Relaxed structures: P42/mnm MgF2(110) on Pnnm RuSb2(010)

2 cells of MgF2(110) on 2 of RuSb2(010), with [001] along [100]; the film is strained by −1.3% and −1.5% in the plane and +0.7% along its normal. The learned potential PET-MAD placed the film on the substrate, for up to three pairs of terminations. DFT then relaxed up to 6 Å on each side of the interface, with the rest of the substrate held and the rest of the film rigid, and the same atoms of each slab alone.

The interface (48 F, 24 Mg, 14 Ru and 28 Sb atoms), relaxed in r2SCAN+rVV10:
114
Lattice="0 5.9599 0 -6.4025 0 0 0 0 57.6" pbc="T T F"
Sb -4.803 4.1 7.285
Sb -1.602 4.1 7.285
Ru -6.401 5.875 8.423
Ru -3.2 5.875 8.423
Sb -4.799 1.877 9.199
Sb -1.598 1.877 9.199
Sb -3.203 4.862 10.727
Sb -0.002 4.862 10.727
Ru -4.805 2.97 11.642
Ru -1.604 2.97 11.642
Sb -3.201 1.085 12.594
Sb 0 1.085 12.594
Sb -4.802 4.065 14.046
Sb -1.601 4.065 14.046
Ru -3.201 0 14.994
Ru 0 0 14.994
Sb -4.802 1.895 15.942
Sb -1.601 1.895 15.942
Sb -3.201 4.875 17.394
Sb 0 4.875 17.394
Ru -4.802 2.98 18.342
Ru -1.601 2.98 18.342
Sb -3.201 1.085 19.29
Sb 0 1.085 19.29
Sb -4.802 4.065 20.742
Sb -1.601 4.065 20.742
Ru -3.201 0 21.69
Ru 0 0 21.69
Sb -4.802 1.895 22.638
Sb -1.601 1.895 22.638
Sb -3.201 4.875 24.091
Sb 0 4.875 24.091
Ru -4.802 2.99 25.048
Ru -1.601 3.006 25.09
Sb -6.374 1.101 25.953
Sb -3.229 1.101 25.953
Sb -1.6 4.323 27.403
Sb -4.802 4.046 27.465
Ru -6.226 0.101 28.299
Ru -3.378 0.101 28.299
Sb -1.6 1.848 28.869
Sb -4.801 1.949 29.526
F -1.597 2.204 31.267
F -1.595 5.192 31.285
Mg -1.598 0.695 32.51
F -6.041 3.722 32.538
F -3.556 3.723 32.533
Mg -1.598 3.721 32.494
F -6.042 0.708 32.557
F -3.555 0.707 32.552
Mg -4.798 2.218 32.577
Mg -4.799 5.194 32.689
F -1.6 2.213 33.846
F -1.599 5.184 33.884
F -4.795 2.208 34.56
F -4.795 5.184 34.606
Mg -1.596 2.206 35.837
Mg -4.797 0.722 35.887
F -2.865 0.718 35.87
F -0.326 0.718 35.864
Mg -4.797 3.687 35.89
F -2.866 3.692 35.873
F -0.326 3.692 35.867
Mg -1.596 5.184 35.857
F -4.799 2.203 37.174
F -4.799 5.183 37.174
F -1.592 2.204 37.85
F -1.592 5.184 37.85
F -6.065 0.717 39.144
F -3.527 0.71 39.147
Mg -1.595 0.714 39.145
Mg -4.796 2.204 39.145
F -6.065 3.697 39.144
F -3.527 3.69 39.147
Mg -1.595 3.694 39.145
Mg -4.796 5.184 39.145
F -1.598 2.203 40.44
F -1.598 5.183 40.44
F -4.793 2.204 41.116
F -4.793 5.184 41.116
Mg -4.796 0.714 42.411
F -2.863 0.717 42.409
F -0.326 0.71 42.412
Mg -1.594 2.204 42.411
Mg -4.796 3.694 42.411
F -2.863 3.697 42.409
F -0.326 3.69 42.412
Mg -1.594 5.184 42.411
F -4.799 2.203 43.706
F -4.799 5.183 43.706
F -1.592 2.204 44.382
F -1.592 5.184 44.382
Mg -1.594 0.714 45.642
Mg -1.594 3.694 45.642
F -6.068 0.713 45.694
F -3.523 0.713 45.687
Mg -4.795 2.204 45.731
F -6.068 3.693 45.694
F -3.523 3.693 45.687
Mg -4.795 5.183 45.731
F -1.592 2.203 46.95
F -1.592 5.183 46.95
F -4.794 2.204 47.711
F -4.794 5.184 47.711
Mg -1.593 2.204 48.855
Mg -1.593 5.184 48.855
Mg -4.793 0.716 49.13
F -2.811 0.714 49.079
F -0.374 0.714 49.079
Mg -4.793 3.696 49.13
F -2.811 3.694 49.079
F -0.374 3.694 49.079
F -4.794 2.206 50.297
F -4.794 5.186 50.297

The strained slab of P42/mnm MgF2(110) alone (48 F and 24 Mg atoms), relaxed in r2SCAN+rVV10:
72
Lattice="0 5.9599 0 -6.4025 0 0 0 0 33.6" pbc="T T F"
F -1.594 2.181 7.28
F -1.594 5.161 7.28
Mg -1.598 0.691 8.431
Mg -1.598 3.671 8.431
F -6.018 0.691 8.51
F -3.581 0.69 8.501
F -6.018 3.67 8.51
F -3.581 3.671 8.501
Mg -4.799 2.18 8.711
Mg -4.799 5.16 8.711
F -1.6 2.18 9.865
F -1.602 5.16 9.865
F -4.795 2.18 10.624
F -4.795 5.16 10.624
Mg -1.597 2.18 11.842
Mg -1.597 5.16 11.842
Mg -4.798 0.69 11.931
F -2.869 0.69 11.89
F -0.324 0.69 11.883
Mg -4.798 3.67 11.931
F -2.869 3.67 11.89
F -0.324 3.67 11.883
F -4.8 2.18 13.196
F -4.8 5.16 13.196
F -1.593 2.18 13.871
F -1.593 5.16 13.871
F -6.066 0.693 15.165
F -3.528 0.687 15.168
Mg -1.596 0.69 15.166
Mg -4.797 2.181 15.166
F -6.066 3.673 15.165
F -3.528 3.667 15.168
Mg -1.596 3.67 15.166
Mg -4.797 5.161 15.166
F -1.599 2.18 16.461
F -1.599 5.16 16.461
F -4.794 2.18 17.137
F -4.794 5.16 17.137
Mg -4.797 0.69 18.432
F -2.864 0.693 18.431
F -0.327 0.687 18.434
Mg -1.595 2.181 18.432
Mg -4.797 3.67 18.432
F -2.864 3.673 18.431
F -0.327 3.667 18.434
Mg -1.595 5.161 18.432
F -4.8 2.18 19.727
F -4.8 5.16 19.727
F -1.593 2.18 20.403
F -1.593 5.16 20.403
F -6.069 0.69 21.715
F -3.524 0.69 21.708
Mg -1.595 0.691 21.664
F -6.069 3.67 21.715
F -3.524 3.67 21.708
Mg -1.595 3.671 21.664
Mg -4.796 2.18 21.752
Mg -4.796 5.16 21.752
F -1.593 2.18 22.972
F -1.593 5.16 22.972
F -4.795 2.181 23.732
F -4.795 5.161 23.732
Mg -1.594 2.181 24.876
Mg -1.594 5.161 24.876
F -2.812 0.69 25.1
F -0.375 0.691 25.1
F -2.812 3.67 25.1
F -0.375 3.671 25.1
Mg -4.794 0.693 25.151
Mg -4.794 3.673 25.151
F -4.795 2.182 26.318
F -4.795 5.162 26.318
